Computed properties of Y2GdScS6 (C2/m)

Y2GdScS6 was built from YLuS3 (Cmcm; itself a constructed crystal) by replacing 50% of the Lu by Sc in an ordered pattern, then replacing Lu by Gd.

Structure relaxed by PBEsol in the program VASP. Also run on that structure: the hybrid HSE06 (VASP). Relaxed separately: the machine-learned potential SevenNet-0.

Computing times, on virtual CPUs of a shared Intel Xeon server
Method | k-points | One run
PBEsol (VASP) | 7×7×3 | 5.5 min on 16 CPUs
r2SCAN (VASP) | 7×7×3 | 29 min on 8 CPUs
HSE06 (VASP) | 4×4×2 | 41 min on 16 CPUs
SevenNet-0 | n/a | under 1 s on 1 CPU
One run is the wall time to compute the 10-atom cell from scratch, at fixed geometry with those k-points, plus any analysis of its bands, orbitals and charges, which differs between methods.

The formation energy's elemental references include the S8 molecule. PBEsol: Without U the 4f levels lie too near the Fermi level. HSE06: An open 4f shell can settle in one of several states. The spins were started parallel, and another order may lie lower.

The crystal is monoclinic (C2/m). Its primitive cell in JSON:
{"lattice_angstrom": [[1.8619, -6.0318, -0.1831], [1.8619, 6.0318, 0.1831], [0.0, 0.2737, 9.537]], "species": ["S", "S", "S", "S", "S", "S", "Y", "Y", "Sc", "Gd"], "fractional": [[0.0901, 0.9099, 0.2442], [0.9099, 0.0901, 0.7558], [0.6467, 0.3533, 0.5955], [0.3533, 0.6467, 0.4045], [0.3599, 0.6401, 0.0536], [0.6401, 0.3599, 0.9464], [0.7497, 0.2503, 0.2235], [0.2503, 0.7497, 0.7765], [0.0, 0.0, 0.0], [0.0, 0.0, 0.5]]}

At 0 K, SevenNet-0 finds no imaginary vibration in a supercell of 40 atoms.

Method | Band gap (eV) | Formation energy (eV/atom) | Spin moment per atom (μB) | Volume per atom (Å³)
PBEsol | 0.56 | −2.093 | 0.70 | 21.40
HSE06 | 1.46 | n/a | 0.70 | n/a
SevenNet-0 | n/a | −2.030 | n/a | 22.45

In PBEsol the valence edge is mainly S p; the conduction edge is mainly Sc d and Y d.